Relaxed surfaces of ScNb3O6 (P63/mcm)

Miller indices refer to the conventional cell with roughly a = 5.0 Å, c = 10.8 Å. A slab's termination, or an adsorbate's site, needn't be the most stable one. Unless it was free, the lattice is the bulk crystal's, which may come from another functional.

A (11-22) slab (30 Nb, 60 O and 10 Sc atoms), relaxed in r2SCAN with the first 37 atoms held:
100
Lattice="8.7357 0 0 0 11.8939 0 0 0 26.3191" pbc="T T F"
Sc 4.368 3.808 11.056
Sc 0 9.755 11.056
O 1.403 8.155 11.201
O 7.332 8.155 11.201
O 4.368 8.116 11.284
Nb 2.889 6.609 11.425
Nb 5.847 6.609 11.425
Nb 0 6.592 11.46
O 4.368 1.864 11.935
O 1.403 1.826 12.018
O 7.332 1.826 12.018
O 2.965 4.722 12.378
O 5.771 4.722 12.378
O 0 4.683 12.461
Nb 4.368 11.849 12.935
Nb 1.479 11.832 12.971
Nb 7.257 11.832 12.971
O 0 10.325 13.112
O 2.965 10.286 13.195
O 5.771 10.286 13.195
Sc 0 2.739 13.34
Sc 4.368 8.686 13.34
O 2.965 7.085 13.485
O 5.771 7.085 13.485
O 0 7.047 13.568
Nb 1.479 5.54 13.709
Nb 4.368 5.523 13.744
Nb 7.257 5.54 13.709
O 0 0.795 14.219
O 2.965 0.756 14.301
O 5.771 0.756 14.301
O 4.368 3.614 14.745
O 1.403 3.652 14.662
O 7.332 3.652 14.662
Nb 0 10.779 15.219
Nb 2.889 10.763 15.255
Nb 5.847 10.763 15.255
O 0 3.23 7.465
O 0 6.733 8.022
O 2.901 6.878 8
O 5.835 6.878 8
Nb 4.368 2.045 8.442
Nb 1.454 2.123 8.435
Nb 7.282 2.123 8.435
O 2.956 0.54 8.61
O 5.779 0.54 8.61
O 0 0.687 8.563
Sc 0 4.94 8.883
O 3.023 9.181 8.996
O 5.713 9.181 8.996
Sc 4.368 10.609 9.001
Nb 4.368 7.582 9.096
Nb 1.493 7.709 9.101
Nb 7.243 7.709 9.101
O 0 9.151 9.099
O 2.933 2.93 9.68
O 5.803 2.93 9.68
O 0 2.954 9.83
O 1.413 5.796 10.106
O 7.323 5.796 10.106
O 4.368 5.722 10.19
Nb 0 1.05 10.656
Nb 2.872 1.022 10.685
Nb 5.863 1.022 10.685
O 1.41 11.393 10.907
O 4.368 11.42 10.861
O 7.326 11.393 10.907
O 4.376 9.274 15.428
O 1.405 9.237 15.518
O 7.314 9.229 15.514
Sc 4.37 1.689 15.629
Sc 0.013 7.604 15.666
O 1.411 6.004 15.771
O 4.381 5.99 15.818
O 7.33 6.005 15.774
Nb 0.003 4.438 16.041
Nb 2.88 4.483 16.002
Nb 5.866 4.474 16
O 4.367 11.637 16.496
O 1.415 11.569 16.583
O 7.312 11.581 16.569
O 0.01 2.53 16.98
O 2.962 2.563 17.014
O 5.783 2.553 17.003
Nb 4.289 9.799 17.534
O 8.734 8.214 17.611
Nb 1.471 9.665 17.593
Nb 7.283 9.686 17.552
Sc 8.722 0.602 17.742
Sc 4.388 6.762 17.693
O 2.991 8.182 17.663
O 5.706 8.316 17.912
O 0.01 4.842 18.131
O 3.004 5.04 18.07
O 5.765 5.027 18.071
Nb 7.271 3.434 18.249
Nb 1.482 3.455 18.244
Nb 4.38 3.504 18.252
O 2.96 10.5 18.693
O 8.677 10.637 18.662

A (10-10) slab (18 Nb, 36 O and 6 Sc atoms), relaxed in r2SCAN:
60
Lattice="5.0436 0 0 0 10.7716 0 0 0 26.5931" pbc="T T F"
O 1.813 1.335 7.559
Nb 3.231 2.693 7.587
O 1.813 4.051 7.559
O 3.231 6.721 7.559
Nb 1.812 8.079 7.587
O 3.231 9.437 7.559
Nb 0.754 2.693 8.845
Nb 4.29 8.079 8.845
O 4.146 1.398 8.948
O 4.146 3.988 8.948
O 0.897 6.784 8.948
O 0.897 9.374 8.948
Sc 2.522 0 8.985
Sc 2.522 5.386 8.985
O 1.681 1.409 10.33
O 1.681 3.976 10.33
O 3.362 6.795 10.33
O 3.362 9.362 10.33
Nb 3.361 2.693 10.428
Nb 1.682 8.079 10.428
Nb 0.838 2.693 11.805
Nb 4.205 8.079 11.805
O 4.217 1.389 11.894
O 4.217 3.997 11.894
O 0.826 6.775 11.894
O 0.826 9.383 11.894
Sc 0 0 13.297
O 1.603 1.39 13.297
Nb 3.317 2.693 13.297
O 1.603 3.996 13.297
Sc 0 5.386 13.297
O 3.44 6.776 13.297
Nb 1.726 8.079 13.297
O 3.44 9.382 13.297
O 4.217 1.389 14.699
O 4.217 3.997 14.699
O 0.826 6.775 14.699
O 0.826 9.383 14.699
Nb 0.838 2.693 14.788
Nb 4.205 8.079 14.788
Nb 3.361 2.693 16.165
Nb 1.682 8.079 16.165
O 1.681 1.409 16.263
O 1.681 3.976 16.263
O 3.362 6.795 16.263
O 3.362 9.362 16.263
Sc 2.522 0 17.608
O 4.146 1.398 17.645
O 4.146 3.988 17.645
Sc 2.522 5.386 17.608
O 0.897 6.784 17.645
O 0.897 9.374 17.645
Nb 0.754 2.693 17.748
Nb 4.29 8.079 17.748
O 1.813 1.335 19.034
Nb 3.231 2.693 19.006
O 1.813 4.051 19.034
O 3.231 6.721 19.034
Nb 1.812 8.079 19.006
O 3.231 9.437 19.034

A (0001) slab (12 Nb, 24 O and 4 Sc atoms), relaxed in r2SCAN:
40
Lattice="5.0436 0 0 0 8.7357 0 0 0 25.6716" pbc="T T F"
Sc 5.026 0 7.8
O 3.349 0 8.784
O 0.832 1.443 8.778
O 0.832 7.293 8.778
O 3.362 2.896 8.909
O 0.847 4.368 8.91
O 3.362 5.84 8.909
Nb 1.677 2.923 10.106
Nb 4.213 4.368 10.116
Nb 1.677 5.813 10.106
Nb 1.714 0 10.153
Nb 4.176 1.506 10.162
Nb 4.176 7.229 10.162
O 0.817 1.4 11.439
O 3.317 2.972 11.447
O 0.894 4.368 11.437
O 3.317 5.763 11.447
O 0.817 7.335 11.439
O 3.432 0 11.455
Sc 0.018 0 12.846
Sc 2.504 4.368 12.826
O 1.628 0 14.234
O 4.248 1.396 14.224
O 1.705 2.968 14.232
O 4.133 4.368 14.216
O 1.705 5.768 14.232
O 4.248 7.34 14.224
Nb 3.39 2.861 15.51
Nb 0.807 4.368 15.518
Nb 3.39 5.874 15.51
Nb 3.352 0 15.556
Nb 0.845 1.445 15.566
Nb 0.845 7.291 15.566
O 1.675 0 16.762
O 4.203 1.472 16.763
O 4.203 7.264 16.763
O 1.69 2.925 16.894
O 4.216 4.368 16.887
O 1.69 5.811 16.894
Sc 2.539 4.368 17.871

A (10-14) slab (30 Nb, 60 O and 10 Sc atoms), relaxed in r2SCAN:
100
Lattice="5.0436 0 0 0 20.525 0 0 0 26.2908" pbc="T T F"
O 1.876 1.28 7.362
O 3.168 11.543 7.362
O 1.498 4.753 7.776
O 3.545 15.016 7.776
Nb 0.918 2.849 7.931
Nb 4.126 13.111 7.931
O 0.747 9.885 8.192
O 4.296 20.147 8.192
Nb 3.533 1.48 8.563
Nb 1.51 11.742 8.563
Sc 2.282 6.287 8.671
Sc 2.761 16.55 8.671
O 3.23 8.376 8.892
O 1.814 18.638 8.892
O 4.352 3.269 9.118
O 0.692 13.531 9.118
Nb 0.945 0.165 9.223
Nb 4.099 10.428 9.223
O 1.685 2.128 9.699
O 0.81 7.213 9.667
O 3.359 12.391 9.699
O 4.233 17.476 9.667
Nb 1.603 9.206 9.986
Nb 3.44 19.469 9.986
O 4.339 0.857 10.378
O 3.269 6.012 10.433
O 0.705 11.12 10.378
O 1.774 16.275 10.433
Nb 4.153 7.946 10.763
Nb 0.891 18.208 10.763
Sc 0.044 2.744 10.922
Sc 5 13.007 10.922
O 3.261 9.814 11.149
O 1.782 20.076 11.149
O 0.796 4.726 11.293
O 4.248 14.988 11.293
Nb 1.619 6.693 11.59
Nb 3.425 16.956 11.59
O 0.867 8.635 11.9
O 4.177 18.898 11.9
O 3.406 3.527 12.062
O 1.638 13.79 12.062
Nb 4.16 5.481 12.336
Nb 0.883 15.743 12.336
O 3.296 7.447 12.643
O 1.747 17.71 12.643
O 0.794 2.342 12.838
O 4.249 12.604 12.838
Nb 1.692 4.24 13.145
Sc 2.522 9.371 13.145
Nb 3.352 14.502 13.145
Sc 2.522 19.633 13.145
O 0.794 6.138 13.453
O 4.249 16.4 13.453
O 3.296 1.032 13.648
O 1.747 11.295 13.648
Nb 4.16 2.998 13.955
Nb 0.883 13.261 13.955
O 3.406 4.952 14.228
O 1.638 15.215 14.228
O 4.177 10.107 14.391
O 0.867 20.369 14.391
Nb 1.619 1.786 14.7
Nb 3.425 12.049 14.7
O 0.796 3.754 14.998
O 4.248 14.016 14.998
O 1.782 8.928 15.142
O 3.261 19.191 15.142
Sc 0.044 5.735 15.369
Sc 5 15.998 15.369
Nb 4.153 0.534 15.528
Nb 0.891 10.796 15.528
O 3.269 2.467 15.858
O 4.339 7.622 15.913
O 1.774 12.73 15.858
O 0.705 17.885 15.913
Nb 3.44 9.536 16.304
Nb 1.603 19.798 16.304
O 0.81 1.266 16.623
O 1.685 6.351 16.592
O 4.233 11.529 16.623
O 3.359 16.613 16.592
Nb 0.945 8.314 17.068
Nb 4.099 18.576 17.068
O 4.352 5.211 17.173
O 0.692 15.473 17.173
O 3.23 0.104 17.399
O 1.814 10.366 17.399
Sc 2.282 2.192 17.62
Sc 2.761 12.454 17.62
Nb 3.533 7 17.728
Nb 1.51 17.262 17.728
O 4.296 8.857 18.099
O 0.747 19.12 18.099
Nb 0.918 5.631 18.36
Nb 4.126 15.893 18.36
O 1.498 3.726 18.515
O 3.545 13.989 18.515
O 1.876 7.199 18.929
O 3.168 17.462 18.929

A (11-21) slab (30 Nb, 60 O and 10 Sc atoms), relaxed in r2SCAN with the first 33 atoms held:
100
Lattice="8.7357 0 0 4.3678 11.0628 0 0 0 26.9979" pbc="T T F"
O 5.771 8.377 11.606
O 11.7 8.377 11.606
O 8.736 8.356 11.694
Nb 7.257 6.911 12.143
Nb 10.214 6.911 12.143
Nb 4.368 6.902 12.182
Sc 8.736 4.094 12.361
Nb 4.368 1.287 12.54
Nb 1.479 1.278 12.578
Nb 7.257 1.278 12.578
O 4.368 10.895 13.027
O 7.332 10.874 13.116
O 10.139 10.874 13.116
O 7.332 5.261 13.466
O 10.139 5.261 13.466
O 8.736 2.374 13.622
O 4.368 5.24 13.555
Sc 8.736 9.338 13.588
O 2.965 2.353 13.711
O 5.771 2.353 13.711
O 4.368 7.782 14.15
O 7.332 7.802 14.061
O 10.139 7.802 14.061
Nb 2.889 6.336 14.599
Nb 5.847 6.336 14.599
Nb 8.736 6.327 14.637
Sc 4.368 3.519 14.816
Nb 2.889 0.703 15.034
Nb 5.847 0.703 15.034
Nb 8.736 0.712 14.995
O 8.736 10.32 15.483
O 5.771 10.299 15.571
O 11.7 10.299 15.571
Nb 4.368 2.334 7.699
Nb 1.463 2.369 7.703
Nb 7.273 2.369 7.703
Sc 8.736 5.228 7.953
O 8.736 1.011 8.11
O 2.984 0.871 8.191
O 5.752 0.871 8.191
O 7.356 6.435 8.646
O 10.115 6.435 8.646
O 2.955 3.508 8.721
O 5.781 3.508 8.721
O 4.368 6.394 8.736
O 8.736 3.484 8.818
Sc 8.736 10.4 8.918
O 7.373 8.936 9.209
O 10.099 8.936 9.209
O 4.368 8.924 9.344
Nb 5.829 7.526 9.647
Nb 11.642 7.526 9.647
Nb 8.736 7.517 9.759
Sc 4.368 4.682 9.87
Nb 2.875 1.843 10.11
Nb 5.86 1.843 10.11
Nb 8.736 1.833 10.086
O 4.368 0.41 10.611
O 1.416 0.385 10.664
O 7.32 0.385 10.664
O 2.96 5.879 10.982
O 5.775 5.879 10.982
O 4.368 2.941 11.133
O 8.736 5.833 11.09
Sc 4.368 9.913 11.143
O 1.402 2.922 11.245
O 7.333 2.922 11.245
O 2.955 4.695 15.922
O 5.781 4.695 15.922
O 8.736 4.697 16.029
O 4.368 1.81 16.058
Sc 4.368 8.809 16.095
O 1.404 1.742 16.166
O 7.332 1.742 16.166
O 2.952 7.214 16.505
O 5.784 7.214 16.505
O 8.736 7.191 16.562
Nb 4.368 5.761 17.092
Nb 7.246 5.767 17.058
Nb 10.226 5.767 17.058
Sc 8.736 2.885 17.291
Nb 4.368 0.226 17.517
Nb 1.508 0.107 17.556
Nb 7.228 0.107 17.556
O 4.368 9.773 17.864
O 7.391 9.753 17.93
O 10.08 9.753 17.93
Sc 8.736 8.335 18.23
O 8.736 1.24 18.417
O 7.34 4.126 18.42
O 10.131 4.126 18.42
O 2.899 1.117 18.472
O 5.836 1.117 18.472
O 4.368 4.183 18.477
O 4.368 6.606 19.04
O 7.344 6.712 18.987
O 10.127 6.712 18.987
Nb 2.927 5.24 19.423
Nb 5.809 5.24 19.423
Nb 8.736 5.252 19.471

A (11-23) slab (30 Nb, 60 O and 10 Sc atoms), relaxed in r2SCAN with the first 40 atoms held:
100
Lattice="8.7357 0 0 4.3678 13.1629 0 0 0 25.2182" pbc="T T F"
Sc 4.368 2.958 10.974
O 4.368 0.891 11.503
O 1.403 0.839 11.577
O 7.332 0.839 11.577
Nb 2.889 5.652 11.823
Nb 5.847 5.652 11.823
Nb 8.736 5.63 11.856
O 4.368 7.161 11.946
O 7.332 7.213 11.871
O 10.139 7.213 11.871
Sc 8.736 8.815 12.006
O 7.332 10.416 12.141
O 10.139 10.416 12.141
O 4.368 10.469 12.066
Nb 5.847 11.977 12.189
Nb 8.736 12 12.157
Nb 11.625 11.977 12.189
O 2.965 3.628 12.435
O 5.771 3.628 12.435
O 8.736 3.576 12.51
Sc 8.736 1.509 13.038
O 4.368 12.604 13.566
O 7.332 12.552 13.641
O 10.139 12.552 13.641
Nb 1.479 4.203 13.887
Nb 4.368 4.18 13.919
Nb 7.257 4.203 13.887
O 2.965 5.764 13.935
O 5.771 5.764 13.935
O 8.736 5.712 14.01
Sc 4.368 7.365 14.07
O 8.736 9.019 14.13
O 5.771 8.967 14.204
O 11.7 8.967 14.204
Nb 4.368 10.55 14.22
Nb 7.257 10.528 14.252
Nb 10.214 10.528 14.252
O 1.403 2.179 14.499
O 7.332 2.179 14.499
O 4.368 2.126 14.573
O 8.736 3.091 7.34
O 7.39 10.071 7.653
O 10.082 10.071 7.653
Nb 8.736 8.502 7.778
Nb 2.908 8.577 7.751
Nb 5.827 8.577 7.751
O 4.368 10.051 7.901
O 2.961 0.171 7.983
O 5.774 0.171 7.982
O 8.736 0.33 7.967
Sc 8.736 11.507 8.01
Nb 4.368 1.688 8.087
Nb 1.452 1.767 8.096
Nb 7.283 1.767 8.096
O 2.909 6.66 8.316
O 5.827 6.66 8.316
O 8.736 6.456 8.357
Sc 8.736 4.395 8.995
O 2.941 2.341 9.47
O 5.795 2.341 9.47
O 8.736 2.35 9.617
Nb 4.368 7.075 9.752
Nb 7.25 7.109 9.76
Nb 10.221 7.109 9.76
O 2.962 8.68 9.806
O 5.774 8.68 9.806
O 8.736 8.614 9.861
Sc 4.368 10.292 9.901
O 8.736 11.919 10.011
Nb 2.878 0.276 10.119
Nb 5.858 0.276 10.119
Nb 8.736 0.315 10.098
O 5.776 11.898 10.071
O 11.695 11.898 10.071
O 4.368 5.008 10.438
O 7.323 5.062 10.364
O 10.148 5.062 10.364
Sc 4.368 0.11 15.282
O 8.736 11.148 15.627
O 5.789 11.128 15.678
O 11.676 11.149 15.671
Nb 2.811 2.703 15.902
Nb 5.927 2.704 15.903
Nb 8.736 2.526 16.002
Sc 8.751 6.127 16.004
O 7.389 4.206 16.101
O 10.091 4.208 16.099
O 4.373 7.64 16.134
O 7.363 7.521 16.178
O 4.369 3.898 16.283
Nb 8.671 9.142 16.306
Nb 11.66 9.099 16.321
O 10.084 7.617 16.414
Nb 5.84 9.062 16.354
O 2.996 0.944 16.498
O 5.74 0.945 16.5
Sc 4.37 11.98 16.837
O 8.734 0.85 16.925
O 4.315 9.947 17.545
O 7.338 9.641 17.575

A (11-22) slab (30 Nb, 60 O and 10 Sc atoms), relaxed in r2SCAN:
100
Lattice="8.7357 0 0 0 11.8939 0 0 0 25.9585" pbc="T T F"
O 1.472 5.757 7.616
O 7.264 5.757 7.616
O 4.368 5.605 7.65
Nb 0 0.881 8.063
Nb 2.883 0.939 8.07
Nb 5.853 0.939 8.07
O 4.368 11.451 8.179
O 1.388 11.257 8.258
O 7.347 11.257 8.258
Sc 4.368 3.847 8.612
O 1.347 8.063 8.598
O 7.389 8.063 8.598
Nb 0 6.482 8.706
Nb 2.866 6.6 8.697
Nb 5.869 6.6 8.697
O 4.368 8.037 8.664
Sc 0 9.519 8.662
O 1.415 1.838 9.286
O 7.321 1.838 9.286
O 4.368 1.862 9.317
O 0 4.655 9.817
O 2.954 4.718 9.767
O 5.781 4.718 9.767
Nb 1.498 11.819 10.322
Nb 7.238 11.819 10.322
Nb 4.368 11.862 10.276
O 0 10.326 10.526
O 2.959 10.304 10.549
O 5.776 10.304 10.549
Sc 4.368 8.658 10.589
Sc 0 2.757 10.675
O 2.959 7.079 10.795
O 5.777 7.079 10.795
O 0 7.024 10.889
Nb 1.484 5.546 11.049
Nb 7.251 5.546 11.049
Nb 4.368 5.545 11.119
O 0 0.792 11.535
O 2.96 0.754 11.651
O 5.775 0.754 11.651
O 1.406 3.646 12.008
O 7.33 3.646 12.008
O 4.368 3.616 12.106
Nb 0 10.788 12.599
Nb 2.89 10.755 12.612
Nb 5.846 10.755 12.612
O 4.368 9.258 12.73
O 1.397 9.22 12.839
O 7.339 9.22 12.839
Sc 4.368 1.67 12.979
Sc 0 7.616 12.979
O 1.397 6.013 13.12
O 7.339 6.013 13.12
O 4.368 5.975 13.228
Nb 2.89 4.478 13.346
Nb 5.846 4.478 13.346
Nb 0 4.445 13.359
O 4.368 11.617 13.853
O 1.406 11.587 13.951
O 7.33 11.587 13.951
O 2.96 2.585 14.307
O 5.775 2.585 14.307
O 0 2.547 14.423
Nb 4.368 9.688 14.839
Nb 1.484 9.687 14.91
Nb 7.251 9.687 14.91
O 0 8.209 15.07
O 2.959 8.154 15.163
O 5.777 8.154 15.163
Sc 0 0.582 15.284
O 0 4.907 15.432
O 2.959 4.929 15.41
O 5.776 4.929 15.41
Sc 4.368 6.575 15.37
Nb 1.498 3.414 15.636
Nb 7.238 3.414 15.636
Nb 4.368 3.371 15.682
O 0 10.578 16.141
O 2.954 10.515 16.192
O 5.781 10.515 16.192
O 4.368 1.478 16.642
O 1.415 1.501 16.673
O 7.321 1.501 16.673
Sc 0 5.714 17.296
O 4.368 7.196 17.294
Nb 2.866 8.633 17.261
Nb 5.869 8.633 17.261
Nb 0 8.751 17.253
Sc 4.368 11.386 17.347
O 1.347 7.17 17.36
O 7.389 7.17 17.36
O 1.388 3.976 17.701
O 7.347 3.976 17.701
O 4.368 3.782 17.779
Nb 2.883 2.4 17.888
Nb 5.853 2.4 17.888
Nb 0 2.458 17.895
O 1.472 9.476 18.342
O 7.264 9.476 18.342
O 4.368 9.628 18.308

A (21-32) slab (42 Nb, 84 O and 14 Sc atoms), relaxed in r2SCAN:
140
Lattice="11.8939 0 0 4.2774 12.6399 0 0 0 27.2123" pbc="T T F"
O 6.275 9.197 7.522
O 8.578 6.745 7.843
O 5.215 6.717 7.981
O 12.488 1.893 8.242
Nb 1.629 0.232 8.268
O 11.065 6.052 8.627
Nb 10.109 7.788 8.643
Nb 5.102 10.153 8.593
Sc 6.863 7.638 8.676
O 15.958 12.053 8.803
O 3.198 1.123 9.038
O 9.813 3.27 8.965
O 3.325 9.209 9.037
Sc 10.665 1.393 9.099
Nb 9.113 5.217 9.122
O 8.655 0.84 9.195
Nb 3.916 7.24 9.193
O 9.713 11.643 9.353
O 6.458 11.32 9.578
Nb 8.024 2.744 9.725
O 8.645 8.743 9.719
Nb 2.756 4.783 9.815
O 13.82 6.716 9.84
O 5.492 8.511 10.016
O 12.105 10.75 10.141
Nb 1.705 2.21 10.153
Nb 11.25 12.556 10.151
O 7.617 6.153 10.258
O 12.733 4.119 10.385
Sc 11.905 6.063 10.491
O 10.968 7.993 10.524
Sc 8.082 12.388 10.477
Nb 10.178 9.946 10.591
O 4.342 5.864 10.676
Nb 4.884 12.057 10.779
O 11.672 1.394 10.852
O 6.459 3.538 10.881
O 9.917 5.405 11.019
O 3.271 3.274 11.162
Nb 9.072 7.344 11.234
Nb 3.907 9.386 11.171
O 5.454 0.781 11.325
O 14.911 11.312 11.422
O 2.169 0.62 11.56
O 8.829 2.735 11.634
Nb 8.028 4.704 11.739
Nb 2.806 6.819 11.823
O 8.668 10.866 11.835
O 13.9 8.772 11.933
Sc 12.952 10.662 11.996
O 7.776 -0.001 12.078
Sc 4.859 4.379 12.077
O 5.368 10.539 12.195
Nb 6.947 1.974 12.251
Nb 1.69 4.091 12.339
O 12.809 6.065 12.427
O 7.541 8.195 12.47
O 11.011 10.066 12.586
O 4.346 7.986 12.716
Nb 0.648 1.452 12.795
Nb 10.169 11.984 12.808
O 11.687 3.379 13.03
O 6.475 5.465 12.952
O 3.264 5.25 13.177
O 9.901 7.402 13.219
Nb 9.111 9.35 13.284
Nb 15.756 11.447 13.367
O 10.662 0.81 13.52
O 5.458 2.891 13.45
Sc 9.755 2.736 13.606
Sc 5.947 9.056 13.606
O 8.849 4.662 13.692
O 2.159 2.582 13.762
Nb 8.032 6.665 13.845
Nb 14.677 8.762 13.929
O 4.352 0.223 14.035
O 13.887 10.711 13.993
O 7.824 2.094 14.182
O 1.142 0.008 14.26
Nb 6.968 4.02 14.417
Nb 13.619 6.129 14.404
O 7.548 10.126 14.497
O 12.777 8.046 14.627
O 4.353 9.918 14.742
O 10.978 12.048 14.786
Nb 5.926 1.382 14.873
Nb 12.563 3.498 14.962
O 6.526 7.573 15.018
Sc 2.758 1.093 15.135
O 11.734 5.473 15.134
Sc 10.836 7.451 15.216
O 9.888 9.34 15.279
O 3.226 7.246 15.378
Nb 9.088 11.293 15.389
Nb 11.483 0.768 15.473
O 10.681 2.737 15.578
O 5.448 4.852 15.652
O 8.877 6.801 15.791
O 2.162 4.691 15.887
Nb 7.987 8.726 16.041
Nb 14.716 10.768 15.978
O 4.346 2.199 16.05
O 9.593 0.068 16.193
O 1.158 1.934 16.331
O 7.839 4.078 16.36
Nb 7.01 6.055 16.433
O 7.552 12.248 16.536
Nb 13.61 8.166 16.622
Sc 3.812 5.724 16.735
O 12.819 10.119 16.688
Sc 11.883 12.05 16.722
O 6.777 1.354 16.828
O 4.277 11.96 16.954
Nb 5.912 3.262 17.06
Nb 12.537 5.557 17.061
O 11.682 7.362 17.071
O 6.402 9.601 17.196
Nb 4.86 0.69 17.397
O 9.968 11.396 17.372
Nb 11.486 2.728 17.487
O 3.249 9.369 17.493
O 5.436 6.793 17.635
O 14.074 6.469 17.86
O 10.856 4.633 18.017
Nb 7.978 10.873 18.019
Nb 10.398 0.256 18.09
Sc 8.845 4.08 18.114
O 9.697 2.203 18.247
O 4.418 4.35 18.174
O 8.569 8.903 18.175
O 7.83 6.06 18.409
Sc 5.031 10.475 18.536
Nb 6.792 7.959 18.62
Nb 13.679 10.324 18.569
O 12.723 12.061 18.585
Nb 5.987 5.24 18.945
O 7.023 3.58 18.971
O 6.678 11.396 19.231
O 15.209 11.367 19.369
O 5.618 8.916 19.69

A (10-12) slab (24 Nb, 48 O and 8 Sc atoms), relaxed in r2SCAN:
80
Lattice="5.0436 0 0 0 13.8687 0 0 0 28.4698" pbc="T T F"
Nb 3.237 2.252 7.648
O 4.237 0.463 7.746
O 3.266 7.257 7.877
O 1.429 9.922 7.981
O 1.612 3.136 8.24
Nb 1.77 8.161 8.619
Nb 0.852 1.197 8.662
O 0.786 6.215 8.891
O 1.725 13.108 8.909
Sc 0.049 4.179 9.179
Sc 2.514 10.979 9.239
O 4.25 2.251 9.474
O 3.258 9.121 9.605
Nb 3.382 0.308 9.705
Nb 4.146 7.243 9.702
O 3.426 5.275 10.012
O 4.145 12.209 9.993
O 0.789 8.193 10.545
O 1.705 1.254 10.603
Nb 1.705 6.282 10.837
Nb 0.814 13.211 10.83
O 0.818 4.37 11.101
O 1.701 11.304 11.105
O 4.14 0.343 11.671
O 3.421 7.267 11.69
Nb 4.194 5.337 11.988
Nb 3.379 12.272 11.981
O 3.33 3.387 12.328
O 4.235 10.328 12.323
Sc 5.041 8.36 12.53
Sc 2.524 1.421 12.556
O 1.71 13.329 12.749
O 0.813 6.403 12.755
Nb 1.669 4.453 13.087
Nb 0.852 11.386 13.083
O 0.902 2.508 13.42
O 1.619 9.444 13.412
O 3.331 5.416 13.968
O 4.232 12.356 13.957
Nb 4.23 3.524 14.237
Nb 3.336 10.457 14.232
O 3.334 1.625 14.512
O 4.234 8.565 14.502
O 0.903 4.537 15.058
O 1.62 11.473 15.05
Nb 1.67 2.595 15.387
Nb 0.853 9.528 15.383
O 0.812 0.652 15.721
O 1.709 7.578 15.715
Sc 2.524 5.622 15.94
Sc 5.041 12.56 15.914
O 3.33 3.653 16.147
O 4.235 10.594 16.142
Nb 4.187 1.709 16.488
Nb 3.371 8.644 16.481
O 4.145 6.714 16.78
O 3.425 13.638 16.798
O 0.821 2.677 17.364
O 1.704 9.611 17.369
Nb 1.708 0.77 17.64
Nb 0.817 7.699 17.633
O 1.732 5.788 17.925
O 0.817 12.727 17.867
O 3.42 1.772 18.477
O 4.139 8.706 18.458
Nb 3.419 6.738 18.768
Nb 4.183 13.673 18.765
O 4.307 4.86 18.865
O 3.316 11.73 18.996
Sc 0.008 3.002 19.231
Sc 2.473 9.802 19.291
O 0.797 0.874 19.561
O 1.736 7.766 19.579
Nb 1.67 12.784 19.807
Nb 0.751 5.82 19.851
O 0.91 10.845 20.23
O 1.093 4.06 20.489
O 4.299 6.724 20.593
O 3.328 13.519 20.724
Nb 4.328 11.729 20.822
